Relaxed point defects in Tl2Ca2O5 (Cmc21)

Each is one defect in a periodic cell, named by the atoms that it adds and removes. Nearby atoms may have rearranged, and its site needn't be the most stable one. Unless it was free, the lattice is the bulk crystal's, which may come from another functional.

One interstitial Tl atom (Ca20O50Tl21, charge +3), loosely relaxed in r2SCAN:
91
Lattice="-8.4128 -5.622 0 8.4128 -5.622 0 0 0 13.4348" pbc="T T T"
Tl 1.702 -5.511 0.024
Tl 5.03 -5.512 0.022
O -1.587 -9.438 0.391
O -0.096 -3.816 0.392
O 1.719 -9.495 0.453
O -3.401 -3.873 0.453
O 3.365 -3.683 0.612
Ca -3.081 -8.008 1.162
Ca 1.399 -2.385 1.163
Ca 3.367 -8.111 1.433
Ca 0.089 -8.067 1.461
Ca -1.77 -2.445 1.463
O -5.047 -6.408 1.921
O -1.621 -6.408 1.91
O 1.712 -6.422 1.942
O 5.02 -6.422 1.941
O -0.06 -0.784 1.908
Tl 3.367 -2.552 3.116
O -0.012 -9.317 3.342
O -5.046 -3.699 3.334
O -1.665 -3.695 3.342
O 1.559 -3.612 3.274
O 5.175 -3.612 3.274
Ca 3.366 -5.559 3.506
Ca -6.766 -5.264 3.496
Ca -3.325 -5.265 3.496
Ca -0.03 -5.34 3.46
Ca 6.761 -5.336 3.458
O -5.049 -6.72 4.764
O -1.718 -6.673 4.817
O 1.686 -6.625 4.793
O 5.046 -6.625 4.793
O 0.035 -1.051 4.816
Tl 3.366 -8.393 5.197
Tl 0.05 -8.315 5.156
Tl -1.73 -2.694 5.157
Tl -3.196 -8.374 5.393
Tl 1.513 -2.753 5.392
O 3.366 -4.106 5.799
O -1.675 -9.881 5.946
O 1.718 -9.918 5.944
O -3.399 -4.297 5.944
O -0.006 -4.261 5.948
Tl -5.048 -5.775 6.8
Tl -1.685 -5.767 6.772
Tl 1.684 -5.823 6.78
Tl 5.05 -5.823 6.779
Tl 0.005 -0.145 6.772
O 0.012 -7.482 7.165
O 3.366 -7.471 7.181
O -1.692 -1.86 7.166
O -3.377 -7.373 7.345
O 1.697 -1.752 7.345
Ca -1.659 -8.828 8.232
Ca 1.691 -8.842 8.229
Ca -3.373 -3.219 8.228
Ca -0.023 -3.207 8.232
Ca 3.365 -3.195 8.242
O -0.02 -10.451 8.644
O -1.662 -4.829 8.645
O 1.692 -4.826 8.622
O 5.04 -4.826 8.621
O -5.047 -4.805 8.685
O -1.664 -7.526 10.032
O 1.677 -7.511 10.03
O 5.054 -7.511 10.03
O -0.018 -1.904 10.032
O -5.048 -7.555 10.062
Ca -6.72 -5.966 10.148
Ca -3.375 -5.964 10.148
Ca 0.004 -5.951 10.195
Ca 3.366 -5.953 10.206
Ca 6.729 -5.951 10.193
O 0.01 -10.214 11.433
O -1.691 -4.592 11.433
O -5.047 -4.516 11.386
O 1.712 -4.567 11.531
O 5.021 -4.568 11.53
Tl -1.617 -8.588 11.793
Tl 1.694 -8.563 11.837
Tl -0.065 -2.965 11.793
Tl -3.374 -2.941 11.837
Tl 3.366 -2.94 11.888
O -3.383 -6.945 12.595
O 1.702 -1.326 12.594
O 0.026 -7.017 12.674
O 3.365 -7.019 12.678
O -1.707 -1.395 12.674
Tl -5.048 -5.479 13.33
Tl -0.024 -11.099 13.408
Tl -1.657 -5.477 13.409

One interstitial Tl atom (Ca20O50Tl21, charge +1), loosely relaxed in r2SCAN:
91
Lattice="-8.4128 -5.622 0 8.4128 -5.622 0 0 0 13.4348" pbc="T T T"
Tl -4.971 -5.508 -0.001
Tl -1.62 -5.529 0.004
Tl 1.708 -5.502 0.101
O 0.008 -3.765 0.381
O 3.506 -3.827 0.377
O -1.623 -9.536 0.506
O 1.704 -9.543 0.487
O -3.339 -3.847 0.468
Ca 1.9 -2.443 1.139
Ca -1.756 -2.432 1.315
Ca 0.038 -8.159 1.418
Ca -3.277 -8.066 1.489
Ca 3.381 -8.107 1.465
O 1.695 -6.621 1.899
O -4.985 -6.439 1.926
O -1.615 -6.449 1.926
O 5.057 -6.436 1.926
O 0.068 -0.921 1.957
O 1.649 -4.042 2.73
O 0.023 -9.323 3.343
O -1.574 -3.592 3.326
Ca 0.046 -5.575 3.397
Ca 3.382 -5.337 3.444
Ca 6.664 -5.23 3.438
O -4.97 -3.68 3.363
O 4.99 -3.671 3.365
Ca -3.295 -5.269 3.476
Ca -6.632 -5.228 3.507
Tl 0.337 -2.535 3.494
O -1.639 -6.633 4.784
O 1.688 -6.617 4.804
O 5.024 -6.647 4.832
O -4.886 -6.495 4.844
O -0.338 -0.837 4.838
Tl 0.014 -8.354 5.209
Tl 3.324 -8.275 5.189
Tl -3.268 -8.247 5.183
Tl -1.844 -2.667 5.393
Tl 2.018 -2.66 5.488
O 1.694 -9.853 5.958
O -1.697 -9.767 6.007
O 3.439 -4.253 6.037
O -3.345 -4.163 5.991
O -0.078 -4.176 5.996
Tl 1.676 -5.753 6.786
Tl -4.982 -5.701 6.829
Tl -1.63 -5.741 6.78
Tl 5.067 -5.732 6.807
Tl 0.006 -0.104 6.818
O -3.339 -7.402 7.243
O 0.029 -7.424 7.22
O 3.365 -7.416 7.229
O -1.684 -1.716 7.405
O 1.74 -1.673 7.481
Ca -1.665 -8.782 8.236
Ca 1.698 -8.794 8.232
Ca 0.02 -3.172 8.231
Ca -3.355 -3.16 8.279
Ca 3.418 -3.179 8.29
O 0.02 -10.393 8.685
O -5.012 -4.762 8.706
O -1.675 -4.796 8.688
O 1.701 -4.796 8.672
O 5.071 -4.793 8.705
O -4.969 -7.508 10.08
O -1.645 -7.519 10.07
O 1.722 -7.525 10.062
O 5.076 -7.513 10.094
Ca -6.69 -5.963 10.143
O 0.021 -1.911 10.067
Ca 0.038 -5.956 10.212
Ca 3.394 -5.958 10.218
Ca -3.302 -5.927 10.195
Ca 6.762 -5.937 10.155
O 0.047 -10.173 11.435
O -4.997 -4.589 11.484
O -1.666 -4.615 11.488
O 1.744 -4.634 11.544
O 5.125 -4.61 11.463
Tl 0.034 -2.98 11.815
Tl 3.473 -2.982 11.813
Tl -1.623 -8.588 11.872
Tl 1.725 -8.575 11.875
Tl -3.346 -2.963 11.865
O 1.722 -1.339 12.57
O 0.039 -7.057 12.672
O 3.397 -7.057 12.688
O -3.29 -7.048 12.699
O -1.632 -1.359 12.663
Tl 0.053 -11.155 13.376
Tl 5.076 -5.518 13.429

One interstitial Tl atom (Ca20O50Tl21, charge +2, atomic moments summing to 0.8 μB), loosely relaxed in r2SCAN:
91
Lattice="-8.4128 -5.622 0 8.4128 -5.622 0 0 0 13.4348" pbc="T T T"
Tl 1.699 -5.521 0.001
Tl 5.031 -5.522 0.001
O -1.601 -9.453 0.41
O 1.704 -9.468 0.443
O -3.386 -3.847 0.443
O -0.082 -3.831 0.41
O 3.365 -3.729 0.505
Ca -3.138 -8.053 1.192
Ca 1.456 -2.432 1.191
Ca 3.367 -8.097 1.43
Ca 0.068 -8.062 1.457
Ca -1.748 -2.442 1.459
O -5.048 -6.357 1.875
O -1.65 -6.432 1.914
O 1.709 -6.43 1.925
O 5.024 -6.431 1.924
O -0.03 -0.81 1.914
O -0.028 -9.313 3.331
O -5.046 -3.684 3.32
O -1.651 -3.692 3.333
O 1.597 -3.699 3.286
O 5.135 -3.703 3.286
Tl 3.366 -2.42 3.269
Ca -0.027 -5.351 3.449
Ca 6.762 -5.35 3.447
Ca 3.368 -5.488 3.475
Ca -6.775 -5.238 3.494
Ca -3.317 -5.24 3.495
O -1.716 -6.674 4.807
O 1.693 -6.621 4.785
O 5.04 -6.622 4.786
O -5.051 -6.522 4.824
O 0.033 -1.051 4.808
Tl 3.366 -8.371 5.187
Tl 0.059 -8.306 5.158
Tl -1.739 -2.685 5.16
Tl -3.161 -8.418 5.369
Tl 1.481 -2.794 5.371
O 3.366 -4.117 5.866
O -1.641 -9.899 5.973
O 1.687 -9.854 5.952
O -0.039 -4.278 5.973
O -3.368 -4.232 5.952
Tl -5.047 -5.756 6.814
Tl -1.702 -5.777 6.774
Tl 1.685 -5.819 6.781
Tl 5.049 -5.819 6.781
Tl 0.021 -0.154 6.775
O 0.006 -7.46 7.182
O 3.366 -7.461 7.193
O -1.686 -1.837 7.183
O -3.357 -7.402 7.321
O 1.676 -1.779 7.324
Ca -1.654 -8.834 8.235
Ca 1.683 -8.835 8.219
Ca -3.367 -3.211 8.219
Ca -0.029 -3.214 8.237
Ca 3.365 -3.2 8.213
O 1.688 -4.825 8.633
O 5.043 -4.825 8.632
O -0.003 -10.451 8.655
O -5.048 -4.805 8.682
O -1.681 -4.83 8.655
O -1.66 -7.53 10.032
O 1.68 -7.519 10.029
O 5.053 -7.519 10.03
O -0.021 -1.907 10.032
O -5.047 -7.553 10.05
Ca -6.73 -5.969 10.157
Ca -3.365 -5.969 10.156
Ca 0.002 -5.953 10.191
Ca 3.367 -5.952 10.192
Ca 6.731 -5.951 10.19
O 0.008 -10.215 11.442
O -1.689 -4.594 11.441
O -5.047 -4.534 11.389
O 1.689 -4.587 11.501
O 5.043 -4.587 11.5
Tl -1.629 -8.591 11.805
Tl 1.685 -8.564 11.836
Tl -0.053 -2.969 11.805
Tl -3.365 -2.942 11.837
Tl 3.366 -2.953 11.858
O -3.359 -6.974 12.602
O 1.678 -1.353 12.601
O 0.014 -7.017 12.667
O 3.366 -7.021 12.658
O -1.695 -1.395 12.668
Tl -5.048 -5.477 13.322
Tl -0.013 -11.111 13.42
Tl -1.669 -5.49 13.42

O in place of one Ca atom (Ca19O51Tl20, charge +2), loosely relaxed in r2SCAN:
90
Lattice="-8.4128 -5.622 0 8.4128 -5.622 0 0 0 13.4348" pbc="T T T"
Tl -4.989 -5.517 0.014
Tl 0.017 -11.051 0.053
O -1.796 -9.613 0.36
O 1.788 -9.543 0.39
O 3.408 -3.775 0.407
O -3.262 -3.94 0.46
O -0.048 -3.891 0.476
Ca -3.297 -8.144 1.448
Ca -1.691 -2.465 1.445
Ca 1.715 -2.452 1.44
Ca 3.233 -8.034 1.472
O 5.062 -6.441 1.896
O 1.868 -6.204 1.947
O 0.023 -0.754 1.947
O -0.253 -7.971 1.965
O -4.961 -6.452 1.955
O -1.267 -6.952 2.063
O -0.338 -8.899 2.99
O -1.678 -3.793 3.287
O -5.123 -3.684 3.319
O 1.689 -3.655 3.341
O 5.028 -3.701 3.338
Ca -6.708 -5.344 3.414
Ca 0.095 -5.335 3.407
Ca 6.653 -5.331 3.395
Ca 3.369 -5.267 3.483
Ca -3.456 -5.233 3.577
O 5.054 -6.633 4.739
O -0.031 -0.963 4.716
O 1.615 -6.671 4.775
O -5.092 -6.589 4.775
O -1.669 -6.637 4.777
Tl 3.339 -8.287 5.141
Tl -1.666 -2.709 5.094
Tl -3.39 -8.31 5.15
Tl -0.025 -8.22 5.238
Tl 1.657 -2.68 5.161
O -1.597 -9.754 5.812
O 1.54 -9.753 5.787
O -3.401 -4.219 5.89
O -0.002 -4.215 5.942
O 3.351 -4.245 5.942
Tl -5.069 -5.763 6.729
Tl 5.04 -5.774 6.703
Tl -1.7 -5.727 6.722
Tl -0.031 -0.131 6.704
Tl 1.668 -5.731 6.755
O -1.693 -1.825 7.12
O -3.385 -7.44 7.153
O 3.339 -7.433 7.158
O 1.667 -1.818 7.156
O -0.013 -7.334 7.324
Ca -1.687 -8.794 8.187
Ca 1.653 -8.797 8.187
Ca -3.384 -3.171 8.16
Ca -0.024 -3.18 8.199
Ca 3.356 -3.193 8.193
O -0.01 -10.432 8.59
O -5.087 -4.82 8.583
O -1.729 -4.812 8.599
O 5.067 -4.823 8.571
O 1.686 -4.805 8.663
O 5.052 -7.53 10.011
O 0.038 -1.88 10.017
O -1.708 -7.569 10.065
O 1.701 -7.589 10.084
O -5.008 -7.538 10.068
Ca 0.008 -5.971 10.136
Ca -3.338 -5.923 10.139
Ca 3.368 -5.968 10.161
Ca 6.743 -5.955 10.165
Ca -6.711 -5.937 10.196
O -1.643 -4.499 11.314
O -4.971 -4.624 11.447
O 5.011 -4.636 11.423
O 0.024 -10.221 11.493
O 1.694 -4.606 11.489
Tl -3.328 -2.983 11.824
Tl 3.365 -2.965 11.846
Tl 0.015 -2.929 11.836
Tl -1.645 -8.575 11.885
Tl 1.7 -8.587 11.898
O -0.027 -6.901 12.5
O 3.406 -7.074 12.672
O -1.664 -1.426 12.656
O 1.693 -1.419 12.677
O -3.214 -6.956 12.778
Tl -1.594 -5.502 13.3
Tl 5.024 -5.56 13.383
Tl 1.658 -5.528 13.427

O in place of one Ca atom (Ca19O51Tl20, charge -2), loosely relaxed in r2SCAN:
90
Lattice="-8.4128 -5.622 0 8.4128 -5.622 0 0 0 13.4348" pbc="T T T"
Tl 0 -11.001 0.085
O -1.8 -9.598 0.329
O 1.794 -9.587 0.355
O 0.003 -3.779 0.446
O 3.434 -3.752 0.434
O -3.429 -3.747 0.428
Ca -1.724 -2.46 1.438
Ca 1.735 -2.46 1.44
Ca -3.075 -8.03 1.477
Ca 3.122 -8.027 1.461
O -5.036 -6.457 1.929
O 5.043 -6.456 1.924
O -1.907 -6.105 1.858
O 1.907 -6.132 1.864
O 0.002 -0.812 1.941
O -0.117 -8.338 2.396
Ca -0.002 -5.637 3.138
O -5.073 -3.696 3.308
O -1.623 -3.717 3.328
O 1.626 -3.722 3.326
O 5.071 -3.703 3.316
O 0.002 -9.354 3.421
Ca -6.692 -5.344 3.392
Ca 3.366 -5.254 3.427
Ca 6.698 -5.342 3.395
Ca -3.365 -5.248 3.429
O -5.047 -6.646 4.748
O 5.051 -6.646 4.748
O -1.672 -6.667 4.754
O 1.674 -6.67 4.753
O 0.004 -0.969 4.753
Tl -3.365 -8.301 5.132
Tl 3.37 -8.301 5.13
Tl -1.642 -2.709 5.124
Tl 1.649 -2.711 5.122
Tl 0.002 -8.295 5.269
O -3.369 -4.223 5.923
O 3.373 -4.224 5.924
O -1.69 -9.841 5.957
O 1.696 -9.841 5.955
O 0.004 -4.206 6.046
Tl -5.05 -5.759 6.704
Tl 5.056 -5.76 6.703
Tl -1.679 -5.73 6.701
Tl 1.687 -5.731 6.7
Tl 0.004 -0.139 6.729
O -1.672 -1.834 7.15
O 1.682 -1.834 7.15
O -3.359 -7.441 7.17
O 3.366 -7.441 7.169
O 0.004 -7.384 7.293
Ca -1.689 -8.818 8.195
Ca 1.697 -8.818 8.197
Ca -3.362 -3.193 8.166
Ca 0.005 -3.196 8.213
Ca 3.37 -3.192 8.169
O 0.004 -10.436 8.621
O -5.04 -4.828 8.604
O -1.702 -4.822 8.62
O 1.71 -4.823 8.622
O 5.048 -4.829 8.602
O -1.708 -7.562 10.028
O 1.707 -7.566 10.033
O -5.055 -7.539 10.009
O 5.054 -7.538 10.005
O 0.001 -1.879 10.013
Ca 0.001 -5.978 10.159
Ca -6.72 -5.936 10.228
Ca -3.365 -5.945 10.171
Ca 3.363 -5.946 10.17
Ca 6.721 -5.937 10.226
O -5.001 -4.622 11.406
O -1.672 -4.553 11.411
O 1.673 -4.556 11.419
O 4.995 -4.623 11.395
O 0.003 -10.219 11.46
Tl -3.394 -2.929 11.846
Tl -1.662 -8.568 11.867
Tl 1.659 -8.567 11.879
Tl 0.002 -2.875 11.865
Tl 3.396 -2.93 11.852
O -0.002 -6.909 12.43
O -3.332 -7.015 12.611
O 3.334 -7.015 12.607
O -1.681 -1.389 12.633
O 1.684 -1.387 12.637
Tl -1.649 -5.474 13.349
Tl -4.983 -5.517 13.429
Tl 1.648 -5.48 13.359
Tl 4.983 -5.517 13.421

O in place of one Ca atom (Ca19O51Tl20, charge -4), loosely relaxed in r2SCAN:
90
Lattice="-8.4128 -5.622 0 8.4128 -5.622 0 0 0 13.4348" pbc="T T T"
Tl 0 -10.981 0.103
O -1.81 -9.591 0.312
O 1.808 -9.588 0.319
O -3.424 -3.758 0.42
O 0 -3.787 0.436
O 3.425 -3.76 0.421
Ca -1.725 -2.478 1.439
Ca 1.728 -2.479 1.44
Ca -3.104 -8.058 1.476
Ca 3.116 -8.056 1.473
O -1.896 -6.159 1.849
O 1.898 -6.164 1.85
O -5.033 -6.493 1.9
O 5.036 -6.492 1.899
O 0.002 -0.845 1.912
O -0.022 -8.467 2.336
Ca 0 -5.621 3.153
O -5.07 -3.756 3.265
O -1.623 -3.754 3.287
O 1.624 -3.756 3.286
O 5.069 -3.758 3.267
O 0 -9.455 3.415
Ca -6.685 -5.375 3.41
Ca 6.686 -5.375 3.412
Ca -3.356 -5.271 3.436
Ca 3.357 -5.272 3.436
O -5.049 -6.668 4.729
O -1.679 -6.673 4.723
O 1.68 -6.674 4.723
O 5.051 -6.668 4.73
O 0.002 -0.993 4.734
Tl -3.36 -8.302 5.113
Tl 3.363 -8.303 5.113
Tl -1.645 -2.71 5.113
Tl 1.649 -2.71 5.112
Tl 0.001 -8.279 5.247
O -3.369 -4.207 5.922
O 3.373 -4.207 5.922
O -1.703 -9.84 5.971
O 1.708 -9.84 5.971
O 0.002 -4.187 6.04
Tl -5.051 -5.751 6.727
Tl 5.055 -5.751 6.727
Tl -1.681 -5.722 6.72
Tl 1.685 -5.722 6.72
Tl 0.002 -0.125 6.747
O -3.361 -7.402 7.219
O 3.367 -7.402 7.219
O -1.674 -1.8 7.199
O 1.68 -1.799 7.2
O 0.003 -7.343 7.344
Ca -1.689 -8.795 8.187
Ca 1.694 -8.794 8.188
Ca -3.364 -3.17 8.165
Ca 0.003 -3.171 8.211
Ca 3.37 -3.17 8.165
O 0.002 -10.383 8.684
O -5.038 -4.772 8.663
O -1.702 -4.763 8.676
O 1.707 -4.764 8.676
O 5.043 -4.772 8.663
O -5.055 -7.516 10.017
O -1.711 -7.538 10.033
O 1.711 -7.539 10.034
O 5.056 -7.516 10.016
O 0 -1.859 10.025
Ca 0.001 -5.955 10.131
Ca -3.367 -5.918 10.137
Ca 3.367 -5.919 10.136
Ca -6.721 -5.912 10.198
Ca 6.722 -5.912 10.198
O -4.991 -4.626 11.416
O -1.671 -4.557 11.432
O 1.672 -4.558 11.433
O 4.99 -4.626 11.413
O 0.001 -10.221 11.479
Tl -3.39 -2.928 11.841
Tl 3.39 -2.928 11.842
Tl -1.667 -8.566 11.852
Tl 1.666 -8.566 11.856
Tl 0 -2.869 11.864
O -0.001 -6.91 12.418
O -3.334 -7.024 12.605
O 3.335 -7.024 12.604
O -1.683 -1.392 12.63
O 1.683 -1.392 12.63
Tl -4.981 -5.527 13.425
Tl -1.649 -5.489 13.355
Tl 1.648 -5.49 13.357
Tl 4.981 -5.527 13.423

O in place of one Ca atom (Ca19O51Tl20, charge +1, atomic moments summing to 0.9 μB), loosely relaxed in r2SCAN:
90
Lattice="-8.4128 -5.622 0 8.4128 -5.622 0 0 0 13.4348" pbc="T T T"
Tl -4.985 -5.52 0.012
Tl 1.662 -5.545 0.003
Tl 0.011 -11.036 0.055
O -1.782 -9.591 0.376
O 1.8 -9.557 0.408
O 3.405 -3.774 0.42
O -3.259 -3.954 0.482
O -0.046 -3.909 0.501
Ca -3.309 -8.151 1.429
Ca -1.688 -2.47 1.443
Ca 1.713 -2.447 1.426
Ca 3.256 -8.034 1.46
O 5.069 -6.469 1.924
O -0.215 -8.01 1.98
O -4.963 -6.465 1.964
O 1.875 -6.231 1.956
O 0.023 -0.77 1.953
O -1.207 -7.037 2.096
O -0.277 -8.949 2.948
O -1.678 -3.805 3.291
O -5.132 -3.692 3.31
O 5.047 -3.707 3.323
O 1.703 -3.645 3.335
Ca -6.714 -5.356 3.407
Ca 6.648 -5.363 3.392
Ca 0.116 -5.318 3.408
Ca 3.384 -5.274 3.449
Ca -3.471 -5.23 3.563
O -0.04 -0.962 4.724
O 1.591 -6.676 4.776
O -5.089 -6.576 4.774
O -1.664 -6.648 4.768
O 5.048 -6.629 4.75
Tl -3.393 -8.318 5.137
Tl 3.324 -8.289 5.13
Tl -1.673 -2.714 5.099
Tl 1.661 -2.68 5.161
Tl -0.035 -8.212 5.271
O -1.603 -9.733 5.809
O 1.533 -9.738 5.774
O -3.409 -4.2 5.879
O -0.002 -4.206 5.938
O 3.345 -4.241 5.935
Tl -5.062 -5.77 6.733
Tl 5.024 -5.777 6.708
Tl -1.702 -5.719 6.711
Tl -0.035 -0.125 6.701
Tl 1.663 -5.72 6.757
O -3.398 -7.442 7.148
O -1.693 -1.824 7.126
O 3.328 -7.426 7.154
O 1.664 -1.815 7.159
O -0.014 -7.305 7.368
Ca -1.702 -8.778 8.199
Ca 1.652 -8.788 8.198
Ca -3.388 -3.171 8.155
Ca -0.03 -3.179 8.203
Ca 3.349 -3.191 8.198
O -0.02 -10.413 8.574
O -5.092 -4.814 8.58
O -1.742 -4.807 8.595
O 5.063 -4.81 8.56
O 1.684 -4.79 8.67
O 5.054 -7.513 9.984
O 0.039 -1.863 10.001
O -1.716 -7.554 10.07
O 1.703 -7.583 10.08
O -5.009 -7.527 10.062
Ca 0.012 -5.98 10.122
Ca 3.371 -5.967 10.184
Ca -6.712 -5.932 10.215
Ca -3.338 -5.918 10.152
Ca 6.737 -5.943 10.176
O -1.634 -4.474 11.308
O -4.965 -4.619 11.434
O 5.01 -4.623 11.4
O 0.02 -10.216 11.471
O 1.68 -4.607 11.498
Tl -3.338 -2.963 11.817
Tl 3.361 -2.986 11.837
Tl 0.017 -2.909 11.838
Tl -1.652 -8.582 11.888
Tl 1.696 -8.589 11.903
O -0.034 -6.894 12.521
O 3.411 -7.09 12.658
O -1.664 -1.451 12.651
O 1.684 -1.421 12.666
O -3.211 -6.94 12.796
Tl -1.599 -5.485 13.284
Tl 5.032 -5.557 13.393

O in place of one Ca atom (Ca19O51Tl20, charge -1, atomic moments summing to 0.9 μB), loosely relaxed in r2SCAN:
90
Lattice="-8.4128 -5.622 0 8.4128 -5.622 0 0 0 13.4348" pbc="T T T"
Tl -0.001 -11.025 0.066
O -1.784 -9.572 0.391
O 1.781 -9.572 0.393
O -3.412 -3.779 0.44
O 3.41 -3.78 0.44
O -0.002 -3.808 0.459
Ca -3.216 -8.035 1.438
Ca 3.215 -8.035 1.438
Ca -1.712 -2.465 1.42
Ca 1.711 -2.465 1.421
O -5.057 -6.457 1.925
O 5.056 -6.456 1.926
O -1.87 -6.214 1.893
O 1.868 -6.215 1.893
O 0 -0.804 1.944
O -0.008 -8.173 2.386
Ca 0 -5.525 3.191
O 0.006 -9.223 3.263
O -5.089 -3.701 3.302
O -1.639 -3.709 3.319
O 1.642 -3.71 3.319
O 5.094 -3.701 3.303
Ca -6.672 -5.38 3.375
Ca 6.676 -5.379 3.376
Ca -3.362 -5.259 3.418
Ca 3.364 -5.259 3.416
O -5.052 -6.63 4.745
O 5.056 -6.63 4.745
O 0.002 -0.956 4.736
O -1.63 -6.69 4.764
O 1.635 -6.69 4.764
Tl -3.369 -8.303 5.122
Tl 3.373 -8.303 5.122
Tl -1.642 -2.713 5.126
Tl 1.648 -2.713 5.126
Tl 0.002 -8.259 5.318
O -1.624 -9.788 5.891
O 1.629 -9.787 5.892
O -3.369 -4.232 5.911
O 3.374 -4.231 5.911
O 0.002 -4.215 6.027
Tl -5.054 -5.757 6.694
Tl 5.059 -5.757 6.694
Tl -1.686 -5.731 6.717
Tl 1.692 -5.73 6.717
Tl 0.003 -0.138 6.719
O -1.673 -1.831 7.138
O 1.679 -1.831 7.138
O -3.362 -7.443 7.152
O 3.368 -7.443 7.151
O 0.003 -7.355 7.35
Ca -1.684 -8.807 8.207
Ca 1.691 -8.807 8.208
Ca -3.366 -3.189 8.167
Ca 0.003 -3.201 8.214
Ca 3.372 -3.189 8.168
O 0.002 -10.442 8.61
O -5.059 -4.829 8.579
O -1.714 -4.811 8.632
O 1.719 -4.811 8.632
O 5.064 -4.829 8.579
O -1.713 -7.568 10.047
O 1.712 -7.568 10.048
O -5.057 -7.54 10.009
O 5.056 -7.54 10.008
O -0.001 -1.891 10.02
Ca -3.365 -5.952 10.182
Ca 0 -5.987 10.164
Ca 3.365 -5.952 10.182
Ca -6.726 -5.942 10.225
Ca 6.726 -5.942 10.225
O -5.013 -4.615 11.406
O -1.676 -4.576 11.442
O 1.675 -4.575 11.442
O 5.012 -4.615 11.405
O 0 -10.215 11.467
Tl -3.38 -2.946 11.843
Tl 3.379 -2.946 11.844
Tl -1.66 -8.564 11.895
Tl 1.659 -8.564 11.895
Tl -0.001 -2.905 11.863
O -0.001 -6.925 12.455
O -3.358 -7.022 12.62
O 3.357 -7.021 12.621
O -1.678 -1.397 12.639
O 1.677 -1.398 12.639
Tl -5.006 -5.511 13.419
Tl -1.649 -5.512 13.386
Tl 1.648 -5.512 13.386
Tl 5.005 -5.512 13.419

O in place of one Tl atom (Ca20O51Tl19, charge +1), loosely relaxed in r2SCAN:
90
Lattice="-8.4128 -5.622 0 8.4128 -5.622 0 0 0 13.4348" pbc="T T T"
Tl -1.694 -5.493 0.031
Tl 1.729 -5.51 0.001
Tl -5.127 -5.42 0.087
O -1.731 -9.339 0.367
O 1.853 -9.267 0.409
O 3.394 -3.786 0.443
O 0.228 -0.367 0.406
O -3.371 -3.861 0.518
O 0.044 -3.828 0.485
Ca 0.05 -8.184 1.388
Ca -1.624 -2.423 1.362
Ca -3.34 -8.03 1.453
Ca 3.46 -7.98 1.464
Ca 1.772 -2.539 1.536
O 0.172 -0.837 1.787
O -1.647 -6.462 1.917
O 1.722 -6.429 1.925
O 5.178 -6.385 1.921
O -5.039 -6.432 1.967
O -1.676 -3.708 3.24
O -0.006 -9.355 3.348
O 1.699 -3.781 3.348
O -5.08 -3.675 3.346
Ca -6.705 -5.313 3.399
Ca -3.355 -5.273 3.411
Ca -0.002 -5.346 3.37
Ca 6.708 -5.3 3.436
O 5.061 -3.686 3.363
Ca 3.37 -5.312 3.473
O 0 -1.123 4.532
O 1.66 -6.653 4.777
O -5.09 -6.633 4.785
O -1.699 -6.644 4.773
O 5.049 -6.618 4.782
Tl 3.364 -8.284 5.141
Tl -1.685 -2.704 5.08
Tl 1.656 -2.704 5.143
Tl -3.407 -8.272 5.152
Tl -0.02 -8.304 5.152
O -3.359 -4.203 5.905
O -0.019 -4.178 5.958
O 3.332 -4.182 5.959
O -1.581 -9.934 6.087
O 1.545 -9.929 6.1
Tl -0.017 -0.199 6.576
Tl -1.68 -5.754 6.728
Tl -5.051 -5.739 6.727
Tl 1.644 -5.747 6.719
Tl 5.019 -5.749 6.746
O 3.347 -7.472 7.143
O -3.39 -7.467 7.171
O -0.024 -7.457 7.189
O -1.618 -1.737 7.161
O 1.589 -1.717 7.217
Ca -3.368 -3.214 8.135
Ca 1.695 -8.757 8.244
Ca -0.023 -3.191 8.207
Ca 3.323 -3.196 8.193
Ca -1.737 -8.785 8.254
O -5.058 -4.834 8.63
O -1.701 -4.819 8.622
O 1.658 -4.823 8.617
O 5.004 -4.821 8.632
O -0.022 -10.205 9.154
O 4.94 -7.606 9.957
O -5.054 -7.578 10.091
O -1.709 -7.487 10.071
O 1.67 -7.498 10.084
Ca -6.671 -5.973 10.118
O 0.054 -1.927 10.066
Ca 6.648 -6.086 10.232
Ca -3.378 -5.92 10.242
Ca -0.009 -5.91 10.226
Ca 3.366 -5.944 10.204
O -0.02 -10.132 10.667
O 5.096 -4.609 11.424
O -5.103 -4.659 11.472
O -1.688 -4.607 11.49
O 1.696 -4.545 11.483
Tl -3.423 -2.989 11.84
Tl -1.663 -8.509 11.864
Tl 1.731 -8.514 11.88
Tl 3.483 -3.033 11.859
Tl -0.034 -2.918 11.911
O -1.843 -1.576 12.503
O 0.016 -6.986 12.648
O 3.441 -6.933 12.646
O -3.45 -6.972 12.659
O 1.256 -1.125 13.091
Tl 5.278 -5.509 13.406
